Relaxed crystal structures

La2Au3Sn (Pmm2), relaxed in r2SCAN:
{"group": "Pmm2", "cell": {"a": 3.78, "b": 4.711, "c": 8.481}, "sites": [["La", "1a", 0, 0, 0], ["La", "1b", 0, 0.5, 0.4635], ["Au", "1c", 0.5, 0, 0.3169], ["Au", "1c", 0.5, 0, 0.6439], ["Au", "1d", 0.5, 0.5, 0.1409], ["Sn", "1d", 0.5, 0.5, 0.8084]]}

Cs4Au3Sn (I-43m), relaxed in r2SCAN:
{"group": "I-43m", "cell": {"a": 14.537}, "sites": [["Sn", "8c", 0.0721, 0.0721, 0.0721], ["Cs", "8c", 0.3372, 0.3372, 0.3372], ["Cs", "24g", 0.1099, 0.1099, 0.3575], ["Au", "24g", 0.3624, 0.3624, 0.0989]]}

CsLaAu4 (P4/nbm), relaxed in r2SCAN:
{"group": "P4/nbm", "origin": 1, "cell": {"a": 5.778, "c": 10.225}, "sites": [["La", "2a", 0, 0, 0], ["Cs", "2b", 0, 0, 0.5], ["Au", "8m", 0.1675, 0.6675, 0.2121]]}

Cs2AuSn (I-4c2), relaxed in r2SCAN:
{"group": "I-4c2", "cell": {"a": 11.868, "c": 19.453}, "sites": [["Sn", "16i", 0.1085, 0.0605, 0.0532], ["Au", "16i", 0.0696, 0.6052, 0.3016], ["Cs", "16i", 0.8641, 0.2572, 0.1322], ["Cs", "8h", 0.3816, 0.8816, 0], ["Cs", "8e", 0.1266, 0.1266, 0.25]]}

Rb2AuSn (I-4c2), relaxed in r2SCAN:
{"group": "I-4c2", "cell": {"a": 11.45, "c": 18.738}, "sites": [["Sn", "16i", 0.1131, 0.0624, 0.0552], ["Au", "16i", 0.0695, 0.6084, 0.3038], ["Rb", "16i", 0.8648, 0.2555, 0.133], ["Rb", "8h", 0.3804, 0.8804, 0], ["Rb", "8e", 0.1294, 0.1294, 0.25]]}

Rb2Au2Sn (Fdd2), relaxed in r2SCAN:
{"group": "Fdd2", "cell": {"a": 12.446, "b": 16.018, "c": 6.862}, "sites": [["Sn", "8a", 0, 0, 0], ["Au", "16b", 0.1478, 0.1204, 0.0801], ["Rb", "16b", 0.1704, 0.0509, 0.5609]]}

Cs2Au2Sn (Fdd2), relaxed in r2SCAN:
{"group": "Fdd2", "cell": {"a": 13.56, "b": 15.231, "c": 7.262}, "sites": [["Sn", "8a", 0, 0, 0], ["Au", "16b", 0.143, 0.1156, 0.1057], ["Cs", "16b", 0.177, 0.0568, 0.5902]]}

Cs3Au3Sn2 (R-3m), relaxed in r2SCAN:
{"group": "R-3m", "cell": {"a": 8.713, "c": 14.725}, "sites": [["Sn", "6c", 0, 0, 0.099], ["Au", "9d", 0.5, 0, 0.5], ["Cs", "9e", 0.5, 0, 0]]}

Cs9Au7Sn2 (P-42m), relaxed in r2SCAN:
{"group": "P-42m", "cell": {"a": 9.072, "c": 19.423}, "sites": [["Sn", "4n", 0.1134, 0.1134, 0.0559], ["Cs", "2e", 0.5, 0, 0], ["Cs", "4n", 0.2361, 0.2361, 0.2704], ["Cs", "4n", 0.2624, 0.2624, 0.4877], ["Cs", "4n", 0.2433, 0.2433, 0.6892], ["Cs", "4n", 0.2794, 0.2794, 0.8843], ["Au", "4m", 0, 0.5, 0.1968], ["Au", "2h", 0.5, 0.5, 0.2302], ["Au", "4m", 0, 0.5, 0.392], ["Au", "2h", 0.5, 0.5, 0.3798], ["Au", "2g", 0, 0, 0.4217]]}

Cs2Au4Sn (F-43m), relaxed in r2SCAN:
{"group": "F-43m", "cell": {"a": 9.909}, "sites": [["Sn", "4a", 0, 0, 0], ["Au", "16e", 0.1516, 0.1516, 0.1516], ["Cs", "4b", 0.5, 0.5, 0.5], ["Cs", "4d", 0.75, 0.75, 0.75]]}

Cs2Au2Sn (Fdd2), relaxed in HSEsol:
{"group": "Fdd2", "cell": {"a": 13.452, "b": 14.984, "c": 7.194}, "sites": [["Sn", "8a", 0, 0, 0], ["Au", "16b", 0.142, 0.115, 0.1096], ["Cs", "16b", 0.177, 0.0571, 0.5928]]}

Cs2Au2Sn (I4/mmm), relaxed in r2SCAN:
{"group": "I4/mmm", "cell": {"a": 5.468, "c": 12.783}, "sites": [["Cs", "4e", 0, 0, 0.3258], ["Au", "4c", 0, 0.5, 0], ["Sn", "2a", 0, 0, 0]]}

Cs2Au2Sn (P42/mmc), relaxed in r2SCAN:
{"group": "P4_2/mmc", "cell": {"a": 7.178, "c": 16.541}, "sites": [["Sn", "4i", 0, 0.5, 0.0959], ["Au", "8o", 0, 0.1961, 0.1887], ["Cs", "2a", 0, 0, 0], ["Cs", "2b", 0.5, 0.5, 0], ["Cs", "4i", 0, 0.5, 0.3391]]}
